Relaxed structures from a DFT study of Ru(dmbd)(CO) adsorbed on Al-terminated RuAl(100)

They can include metastable forms and reference structures, such as a clean host or a free molecule. Learned potentials proposed many of the starting structures, and made any amorphous part.

A slab (Al48C7H10ORu37), relaxed in rev-vdW-DF2 with the first 48 atoms held:
103
Lattice="10.7907 0 0 -4.1503 9.9606 0 0 0 27.5" pbc="T T F"
Al 0 0 6
Al 4.15 0.83 6
Al 8.3 1.66 6
Al 1.66 2.49 6
Al 5.81 3.32 6
Al -0.83 4.15 6
Al 3.32 4.98 6
Al 7.471 5.81 6
Al 0.83 6.64 6
Al 4.98 7.471 6
Al -1.66 8.3 6
Al 2.49 9.131 6
Ru 2.075 0.415 7.496
Ru 6.225 1.245 7.496
Ru -0.415 2.075 7.496
Ru 3.735 2.905 7.496
Ru 7.886 3.735 7.496
Ru 1.245 4.565 7.496
Ru 5.395 5.395 7.496
Ru -1.245 6.225 7.496
Ru 2.905 7.056 7.496
Ru 7.055 7.886 7.496
Ru 0.415 8.716 7.496
Ru 4.565 9.546 7.496
Al 0 0 8.993
Al 4.15 0.83 8.993
Al 8.3 1.66 8.993
Al 1.66 2.49 8.993
Al 5.81 3.32 8.993
Al -0.83 4.15 8.993
Al 3.32 4.98 8.993
Al 7.471 5.81 8.993
Al 0.83 6.64 8.993
Al 4.98 7.471 8.993
Al -1.66 8.3 8.993
Al 2.49 9.131 8.993
Ru 2.075 0.415 10.489
Ru 6.225 1.245 10.489
Ru -0.415 2.075 10.489
Ru 3.735 2.905 10.489
Ru 7.886 3.735 10.489
Ru 1.245 4.565 10.489
Ru 5.395 5.395 10.489
Ru -1.245 6.225 10.489
Ru 2.905 7.056 10.489
Ru 7.055 7.886 10.489
Ru 0.415 8.716 10.489
Ru 4.565 9.546 10.489
Al 0.014 0.008 11.979
Al 4.152 0.832 11.988
Al 8.3 1.649 11.983
Al 1.646 2.482 11.976
Al 5.8 3.316 11.982
Al -0.826 4.144 11.965
Al 3.322 4.996 11.979
Al 7.463 5.812 11.965
Al 0.837 6.648 11.973
Al 4.978 7.454 11.976
Al -1.656 8.31 11.973
Al 2.491 9.133 11.989
Ru 6.226 1.247 13.497
Ru 3.724 2.907 13.507
Ru 7.878 3.724 13.475
Ru 1.235 4.573 13.52
Ru -1.248 6.221 13.507
Ru 7.066 7.879 13.52
Ru 0.427 8.734 13.522
Ru 4.571 9.536 13.507
Ru 2.101 0.422 13.56
Ru -0.441 2.071 13.554
Ru 5.401 5.37 13.554
Ru 2.901 7.082 13.56
Al 1.655 2.5 14.787
Al -0.86 4.146 14.786
Al 3.314 4.978 14.792
Al 7.478 5.781 14.786
Al 0.817 6.662 14.787
Al 4.991 7.47 14.788
Al -1.635 8.297 14.787
Al 6.641 9.954 14.792
Al 4.188 0.865 14.944
Al 8.275 1.633 14.911
Al 5.796 3.287 14.911
Al 2.507 9.18 14.945
Ru 6.291 1.345 16.497
C 7.274 2.808 17.075
H 1.444 8.473 17.148
H -0.217 9.584 17.148
C 4.19 0.689 17.274
H 3.291 1.316 17.343
H 3.253 8.518 17.343
C 2.333 9.114 17.274
O 7.859 3.681 17.615
C 6.377 0.181 18.303
C 5.181 0.982 18.303
H 4.23 2.8 18.939
H 4.27 9.95 18.938
C 7.451 0.306 19.349
C 4.889 2.022 19.351
H 7.56 1.332 19.723
H 5.795 2.51 19.73
H 4.367 1.562 20.208
H 3.073 9.615 20.211

A slab (Al48C7H10ORu37), relaxed in rev-vdW-DF2 with the first 48 atoms held:
103
Lattice="10.7907 0 0 -4.1503 9.9606 0 0 0 27.5" pbc="T T F"
Al 0 0 6
Al 4.15 0.83 6
Al 8.3 1.66 6
Al 1.66 2.49 6
Al 5.81 3.32 6
Al -0.83 4.15 6
Al 3.32 4.98 6
Al 7.471 5.81 6
Al 0.83 6.64 6
Al 4.98 7.471 6
Al -1.66 8.3 6
Al 2.49 9.131 6
Ru 2.075 0.415 7.496
Ru 6.225 1.245 7.496
Ru -0.415 2.075 7.496
Ru 3.735 2.905 7.496
Ru 7.886 3.735 7.496
Ru 1.245 4.565 7.496
Ru 5.395 5.395 7.496
Ru -1.245 6.225 7.496
Ru 2.905 7.056 7.496
Ru 7.055 7.886 7.496
Ru 0.415 8.716 7.496
Ru 4.565 9.546 7.496
Al 0 0 8.993
Al 4.15 0.83 8.993
Al 8.3 1.66 8.993
Al 1.66 2.49 8.993
Al 5.81 3.32 8.993
Al -0.83 4.15 8.993
Al 3.32 4.98 8.993
Al 7.471 5.81 8.993
Al 0.83 6.64 8.993
Al 4.98 7.471 8.993
Al -1.66 8.3 8.993
Al 2.49 9.131 8.993
Ru 2.075 0.415 10.489
Ru 6.225 1.245 10.489
Ru -0.415 2.075 10.489
Ru 3.735 2.905 10.489
Ru 7.886 3.735 10.489
Ru 1.245 4.565 10.489
Ru 5.395 5.395 10.489
Ru -1.245 6.225 10.489
Ru 2.905 7.056 10.489
Ru 7.055 7.886 10.489
Ru 0.415 8.716 10.489
Ru 4.565 9.546 10.489
Al 10.786 0.007 11.965
Al 4.16 0.835 11.983
Al 8.314 1.669 11.977
Al 1.66 2.501 11.983
Al 5.809 3.318 11.988
Al -0.844 4.143 11.979
Al 3.319 4.978 11.988
Al 7.466 5.801 11.973
Al 0.832 6.657 11.976
Al 4.974 7.463 11.973
Al -1.652 8.299 11.965
Al 2.489 9.115 11.979
Ru 2.083 0.427 13.475
Ru 6.236 1.244 13.507
Ru 3.734 2.904 13.497
Ru 1.239 4.575 13.507
Ru 5.383 5.378 13.522
Ru -1.256 6.233 13.52
Ru 7.059 7.89 13.508
Ru 4.576 9.539 13.52
Ru -0.39 2.08 13.554
Ru 7.859 3.729 13.561
Ru 2.909 7.029 13.56
Ru 0.409 8.741 13.554
Al 0.03 0.004 14.786
Al 8.305 1.651 14.788
Al -0.831 4.158 14.792
Al 7.446 5.814 14.787
Al 0.819 6.642 14.787
Al 4.993 7.449 14.787
Al -1.668 8.33 14.787
Al 2.497 9.133 14.792
Al 4.165 0.865 14.912
Al 1.685 2.517 14.911
Al 5.772 3.285 14.945
Al 3.302 4.933 14.943
Ru 3.668 2.809 16.497
C 2.69 1.343 17.075
H 6.016 4.537 17.147
H 4.357 5.646 17.148
H 6.666 2.848 17.347
C 5.764 3.471 17.277
C 3.47 5.002 17.271
H 2.547 5.595 17.338
O 2.106 0.469 17.616
C 4.773 3.177 18.306
C 3.575 3.976 18.302
H 5.725 1.362 18.941
H 1.532 4.164 18.933
C 2.5 3.849 19.347
C 5.065 2.138 19.353
H 4.158 1.647 19.727
H 2.393 2.824 19.722
H 5.583 2.596 20.213
H 2.723 4.503 20.208

A slab (Al48C7H10ORu37), relaxed in rev-vdW-DF2 with the first 48 atoms held:
103
Lattice="10.7907 0 0 -4.1503 9.9606 0 0 0 27.5" pbc="T T F"
Al 0 0 6
Al 4.15 0.83 6
Al 8.3 1.66 6
Al 1.66 2.49 6
Al 5.81 3.32 6
Al -0.83 4.15 6
Al 3.32 4.98 6
Al 7.471 5.81 6
Al 0.83 6.64 6
Al 4.98 7.471 6
Al -1.66 8.3 6
Al 2.49 9.131 6
Ru 2.075 0.415 7.496
Ru 6.225 1.245 7.496
Ru -0.415 2.075 7.496
Ru 3.735 2.905 7.496
Ru 7.886 3.735 7.496
Ru 1.245 4.565 7.496
Ru 5.395 5.395 7.496
Ru -1.245 6.225 7.496
Ru 2.905 7.056 7.496
Ru 7.055 7.886 7.496
Ru 0.415 8.716 7.496
Ru 4.565 9.546 7.496
Al 0 0 8.993
Al 4.15 0.83 8.993
Al 8.3 1.66 8.993
Al 1.66 2.49 8.993
Al 5.81 3.32 8.993
Al -0.83 4.15 8.993
Al 3.32 4.98 8.993
Al 7.471 5.81 8.993
Al 0.83 6.64 8.993
Al 4.98 7.471 8.993
Al -1.66 8.3 8.993
Al 2.49 9.131 8.993
Ru 2.075 0.415 10.489
Ru 6.225 1.245 10.489
Ru -0.415 2.075 10.489
Ru 3.735 2.905 10.489
Ru 7.886 3.735 10.489
Ru 1.245 4.565 10.489
Ru 5.395 5.395 10.489
Ru -1.245 6.225 10.489
Ru 2.905 7.056 10.489
Ru 7.055 7.886 10.489
Ru 0.415 8.716 10.489
Ru 4.565 9.546 10.489
Al 10.782 0.01 11.977
Al 4.157 0.825 11.969
Al 8.304 1.67 11.982
Al 1.653 2.495 11.969
Al 5.818 3.316 11.969
Al -0.832 4.133 11.978
Al 3.312 4.985 11.969
Al 7.474 5.8 11.974
Al 0.846 6.649 11.979
Al 4.967 7.475 11.979
Al -1.649 8.302 11.975
Al 2.482 9.123 11.982
Ru 7.058 7.885 13.444
Ru 2.076 0.417 13.488
Ru 6.22 1.248 13.524
Ru 3.735 2.906 13.527
Ru 1.249 4.563 13.524
Ru 5.393 5.394 13.486
Ru -1.25 6.229 13.489
Ru 4.574 9.54 13.529
Ru -0.407 2.05 13.563
Ru 7.88 3.765 13.569
Ru 2.933 7.059 13.566
Ru 0.386 8.71 13.57
Al 4.135 0.828 14.797
Al 8.297 1.659 14.784
Al 1.661 2.477 14.796
Al 5.807 3.336 14.796
Al -0.827 4.166 14.79
Al 3.333 4.985 14.797
Al 0.817 6.632 14.791
Al 2.491 9.135 14.786
Al 7.433 5.87 14.895
Al 5.062 7.456 14.905
Al -1.729 8.309 14.904
Al -4.106 9.892 14.898
Ru 7.076 7.87 16.577
C -2.252 6.8 17.053
H 8.93 0.892 17.307
H 3.554 9.12 17.276
H -0.232 1.546 17.628
O -1.406 6.194 17.604
H 3.434 7.383 17.673
C 9.805 0.822 17.973
C 3.885 8.338 17.979
H 1.639 0.093 18.122
C 5.382 8.229 18.077
C 6.226 9.394 18.063
H 5.396 6.074 18.175
C 6.016 6.966 18.3
C -3.163 9.187 18.269
H 9.471 1.144 18.976
H 3.47 8.599 18.968
H 6.776 6.865 19.079
H -2.819 8.51 19.055
